Relaxed surfaces of Co2S4N (Pca21)

Miller indices refer to the conventional cell with roughly a = 5.5 Å, b = 26.9 Å, c = 5.5 Å. A slab's termination, or an adsorbate's site, needn't be the most stable one. Unless it was free, the lattice is the bulk crystal's, which may come from another functional.

A (010) slab (16 Co, 8 N and 32 S atoms, net moment 16 μB), relaxed in r2SCAN+rVV10:
56
Lattice="5.498 0 0 0 5.5067 0 0 0 39.2776" pbc="T T F"
N 0.518 0.538 6.979
N 3.267 2.216 6.979
N 0.381 0.451 8.069
N 3.13 2.302 8.069
S 0.64 3.352 9.359
S 3.389 4.908 9.359
Co 0.038 0.007 9.933
Co 2.787 2.746 9.933
S 2.192 0.586 10.552
S 4.941 2.167 10.552
S 2.164 3.356 12.133
S 4.913 4.904 12.133
Co 0.023 2.757 12.739
Co 2.772 5.503 12.739
S 0.628 0.606 13.334
S 3.377 2.147 13.334
S 0.632 3.36 14.893
S 3.381 4.9 14.893
Co 0.028 0.004 15.501
Co 2.777 2.75 15.501
S 2.167 0.606 16.103
S 4.916 2.147 16.103
S 2.166 3.359 17.654
S 4.915 4.901 17.654
Co 0.025 2.755 18.259
Co 2.774 5.505 18.259
S 0.63 0.607 18.864
S 3.379 2.147 18.864
S 0.63 3.36 20.414
S 3.379 4.9 20.414
Co 0.025 0.001 21.019
Co 2.774 2.752 21.019
S 2.166 0.606 21.624
S 4.915 2.148 21.624
S 2.167 3.36 23.175
S 4.916 4.9 23.175
Co 0.028 2.757 23.777
Co 2.777 5.503 23.777
S 0.632 0.607 24.384
S 3.381 2.147 24.384
S 0.628 3.359 25.944
S 3.377 4.901 25.944
Co 0.023 0.004 26.538
Co 2.772 2.75 26.538
S 2.164 0.602 27.145
S 4.913 2.151 27.145
S 2.192 3.339 28.726
S 4.941 4.921 28.726
Co 0.038 2.761 29.344
Co 2.787 5.499 29.344
S 0.64 0.599 29.918
S 3.389 2.154 29.918
N 0.381 3.204 31.208
N 3.13 5.056 31.208
N 0.518 3.291 32.299
N 3.267 4.969 32.299

A (010) slab (32 Co, 16 N and 64 S atoms, net moment 32 μB), relaxed in r2SCAN+rVV10 with the first 84 atoms held:
112
Lattice="5.498 0 0 0 11.0134 0 0 0 41.7204" pbc="T T F"
S 2.161 3.355 12.136
S 4.91 4.905 12.136
S 2.161 8.862 12.136
S 4.91 10.412 12.136
Co 0.02 2.758 12.744
Co 2.769 5.502 12.744
Co 0.02 8.264 12.744
Co 2.769 11.009 12.744
S 0.626 0.606 13.339
S 3.375 2.147 13.339
S 0.626 6.113 13.339
S 3.375 7.654 13.339
S 0.63 3.361 14.897
S 3.379 4.899 14.897
S 0.63 8.867 14.897
S 3.379 10.406 14.897
Co 0.027 0.004 15.503
Co 2.776 2.75 15.503
Co 0.027 5.51 15.503
Co 2.776 8.256 15.503
S 2.165 0.606 16.106
S 4.914 2.147 16.106
S 2.165 6.113 16.106
S 4.914 7.654 16.106
S 2.165 3.359 17.654
S 4.914 4.901 17.654
S 2.165 8.865 17.654
S 4.914 10.408 17.654
Co 0.024 2.755 18.259
Co 2.773 5.505 18.259
Co 0.024 8.262 18.259
Co 2.773 11.011 18.259
S 0.629 0.607 18.865
S 3.378 2.147 18.865
S 0.629 6.113 18.865
S 3.378 7.654 18.865
S 0.629 3.36 20.413
S 3.378 4.9 20.413
S 0.629 8.867 20.413
S 3.378 10.407 20.413
Co 0.024 0.002 21.018
Co 2.773 2.751 21.018
Co 0.024 5.509 21.018
Co 2.773 8.258 21.018
S 2.165 0.605 21.623
S 4.914 2.148 21.623
S 2.165 6.112 21.623
S 4.914 7.655 21.623
S 2.165 3.359 23.171
S 4.914 4.901 23.171
S 2.165 8.866 23.171
S 4.914 10.407 23.171
Co 0.027 2.757 23.774
Co 2.776 5.503 23.774
Co 0.027 8.264 23.774
Co 2.776 11.01 23.774
S 0.63 0.607 24.381
S 3.379 2.146 24.381
S 0.63 6.114 24.381
S 3.379 7.653 24.381
S 0.626 3.36 25.939
S 3.375 4.9 25.939
S 0.626 8.866 25.939
S 3.375 10.407 25.939
Co 0.02 0.004 26.533
Co 2.769 2.749 26.533
Co 0.02 5.511 26.533
Co 2.769 8.256 26.533
S 2.161 0.602 27.142
S 4.91 2.152 27.142
S 2.161 6.108 27.142
S 4.91 7.658 27.142
S 2.19 3.338 28.715
S 4.939 4.922 28.715
S 2.19 8.845 28.715
S 4.939 10.428 28.715
Co 0.033 2.761 29.339
Co 2.782 5.499 29.339
Co 0.033 8.268 29.339
Co 2.782 11.006 29.339
S 0.633 0.597 29.912
S 3.382 2.156 29.912
S 0.633 6.104 29.912
S 3.382 7.663 29.912
N 0.505 0.572 6.955
N 3.254 2.182 6.955
N 0.371 0.441 8.042
N 3.12 2.312 8.042
S 3.459 4.975 9.305
S 0.71 8.792 9.305
S 0.646 3.444 9.352
S 3.395 10.322 9.352
Co 2.8 2.775 9.898
Co 0.051 10.992 9.898
Co 0.006 5.496 10.054
Co 2.755 8.271 10.054
S 2.199 0.568 10.515
S 4.948 2.186 10.515
S 2.169 6.125 10.488
S 4.918 7.642 10.488
N 0.381 3.186 31.198
N 3.127 5.045 31.191
N 0.378 8.722 31.191
N 3.13 10.58 31.198
N 0.53 3.227 32.29
N 3.276 4.909 32.276
N 0.527 8.857 32.276
N 3.279 10.539 32.29
N 0.575 5.965 33.822
N 3.324 7.802 33.822
N 0.336 5.632 34.836
N 3.085 8.135 34.836
